Relaxed point defects in ScHf5N4 (C2/m)

Each is one defect in a periodic cell, named by the atoms that it adds and removes. Nearby atoms may have rearranged, and its site needn't be the most stable one. Unless it was free, the lattice is the bulk crystal's, which may come from another functional.

Mo in place of one Sc atom (Hf30MoN24Sc5), relaxed in r2SCAN:
60
Lattice="5.2096 -4.8438 6.2962 5.2096 4.8438 6.2962 -3.1993 0 12.6114" pbc="T T T"
Mo 0.003 0.003 0.005
Hf 3.419 0.002 4.258
N 3.078 -1.618 5.758
N 3.078 1.622 5.758
Sc -1.595 0.002 6.307
N 0.554 0.002 6.795
Hf 2.764 -3.24 7.245
Hf 2.764 3.244 7.245
Hf 2.749 0.002 7.256
N 4.859 -3.203 7.914
N 4.853 0.002 7.893
N 4.859 3.209 7.913
Hf 0.24 -1.611 8.319
Hf 0.24 1.616 8.319
Hf 4.358 -1.615 9.443
Hf 4.358 1.62 9.443
Hf -2.349 0.002 9.479
Hf 8.651 -1.604 10.557
Hf 1.778 0.002 10.59
Hf 8.651 1.609 10.557
N 3.943 -3.229 11
N 3.948 0.002 10.997
N 3.943 3.233 11
Hf 6.077 -3.227 11.588
Hf 6.08 0.002 11.581
Hf 6.077 3.231 11.588
N 8.271 0.002 12.036
N 1.455 -1.614 12.114
N 1.455 1.619 12.114
Sc 3.614 -1.616 12.603
Sc 3.614 1.62 12.603
N 5.773 -1.614 13.092
N 5.773 1.619 13.092
N -1.043 0.002 13.171
Hf 1.152 -3.227 13.618
Hf 1.148 0.002 13.626
Hf 1.152 3.231 13.618
N 3.285 -3.228 14.207
N 3.28 0.002 14.208
N 3.285 3.233 14.207
Hf 5.449 0.003 14.616
Hf -1.422 1.608 14.65
Hf -1.422 -1.604 14.65
Hf 9.578 0.003 15.727
Hf 2.871 -1.615 15.763
Hf 2.87 1.619 15.763
Hf 6.988 -1.611 16.887
Hf 6.987 1.616 16.887
N 2.369 -3.205 17.294
N 2.375 0.002 17.314
N 2.369 3.21 17.295
Hf 4.464 -3.24 17.961
Hf 4.479 0.002 17.95
Hf 4.464 3.244 17.962
N 6.675 0.002 18.412
Sc 2.015 -1.62 18.909
Sc 2.015 1.624 18.909
N 4.15 -1.618 19.45
N 4.15 1.622 19.45
Hf 3.81 0.002 20.948

Mo in place of one Hf atom (Hf29MoN24Sc6), relaxed in r2SCAN:
60
Lattice="5.2096 -4.8438 6.2962 5.2096 4.8438 6.2962 -3.1993 0 12.6114" pbc="T T T"
Sc 0.001 0.002 0.016
Hf -0.775 0.002 3.156
Mo 3.355 0.003 4.25
Hf 0.899 -1.584 5.307
Hf 0.899 1.589 5.307
N 3.073 -1.631 5.812
N 3.073 1.636 5.812
Sc -1.594 0.002 6.297
N 0.559 0.002 6.828
Hf 2.772 0.002 7.246
Hf 2.753 -3.236 7.304
Hf 2.753 3.24 7.305
N 4.876 -3.22 7.897
N 4.877 0.002 7.883
N 4.876 3.224 7.897
Hf 0.193 -1.615 8.334
Hf 0.193 1.619 8.334
Hf 4.458 -1.615 9.457
Hf 4.458 1.62 9.457
Hf 8.619 -1.635 10.577
Hf 1.81 0.002 10.572
Hf 8.619 1.64 10.577
N 3.971 -3.225 11.006
N 3.97 0.002 10.993
N 3.971 3.229 11.006
Hf 6.086 0.002 11.634
N 1.471 -1.606 12.069
N 8.276 0.002 12.083
N 1.471 1.611 12.069
Sc 3.616 -1.616 12.603
Sc 3.616 1.621 12.603
N 5.76 -1.614 13.126
N -1.052 0.002 13.136
N 5.76 1.619 13.126
Hf 1.147 -3.225 13.57
Hf 1.14 0.002 13.589
Hf 1.147 3.229 13.57
N 3.262 -3.223 14.207
N 3.257 0.002 14.215
N 3.262 3.227 14.207
Hf 5.407 0.002 14.636
Hf -1.353 -1.581 14.679
Hf -1.352 1.586 14.679
Hf 2.708 -1.593 15.756
Hf 2.708 1.597 15.756
Hf 7.03 -1.615 16.869
Hf 7.03 1.619 16.869
N 2.355 -3.22 17.317
N 2.366 0.002 17.309
N 2.355 3.225 17.317
Hf 4.472 -3.224 17.917
Hf 4.474 0.002 17.901
Hf 4.472 3.229 17.917
N 6.684 0.002 18.364
Sc 2.018 -1.604 18.898
Sc 2.018 1.608 18.898
N 4.159 -1.61 19.415
N 4.159 1.614 19.415
Hf 3.851 0.002 20.932
Hf 7.972 0.002 22.042

Mo in place of one N atom (Hf30MoN23Sc6), relaxed in r2SCAN:
60
Lattice="5.2096 -4.8438 6.2962 5.2096 4.8438 6.2962 -3.1993 0 12.6114" pbc="T T T"
Sc 0.01 0 0.055
N 3.069 -1.621 5.588
N 3.069 1.621 5.588
N 0.546 0 6.692
Hf 2.702 0 7.078
N 4.7 0 7.821
N 4.656 -3.185 7.877
N 4.656 3.185 7.877
Hf 0.323 -1.613 8.25
Hf 0.323 1.613 8.25
Hf 6.804 0 8.384
Hf 6.637 -2.86 8.514
Hf 6.637 2.86 8.514
Hf 4.065 -1.596 9.38
Hf 4.065 1.596 9.38
Hf -2.108 0 9.549
Hf 1.67 0 10.568
N 3.856 -3.239 10.98
N 3.89 0 10.956
N 3.856 3.239 10.98
Hf 6.046 0 11.438
Hf 6.021 -3.229 11.49
Hf 6.021 3.229 11.49
N 8.327 0 11.927
N 1.496 -1.675 12.141
N 1.496 1.675 12.141
Sc 3.658 -1.67 12.551
Sc 3.658 1.67 12.551
N 5.771 -1.608 12.965
N 5.771 1.608 12.965
Hf 7.908 -1.617 13.382
Hf 7.908 1.617 13.382
Hf 1.535 0 13.507
Hf 1.17 -3.214 13.743
Hf 1.17 3.214 13.743
N 3.35 -3.246 14.22
Mo -0.686 0 14.155
N 3.476 0 14.247
N 3.35 3.246 14.22
Hf 5.582 0 14.552
Hf 9.348 0 15.702
Hf 3.111 -1.634 15.802
Hf 3.111 1.634 15.802
Hf 0.306 0 16.743
Hf 0.385 -3.248 16.802
Hf 0.385 3.248 16.802
Hf 6.892 -1.599 16.909
Hf 6.892 1.599 16.909
N 2.484 -3.227 17.345
N 2.455 0 17.265
N 2.484 3.227 17.345
Hf 4.506 0 18.035
Hf 4.501 -3.19 18.152
Hf 4.501 3.19 18.152
N 6.642 0 18.534
Sc 1.973 -1.577 18.841
Sc 1.973 1.577 18.841
Sc 8.798 0 18.905
N 4.107 -1.52 19.518
N 4.107 1.52 19.518
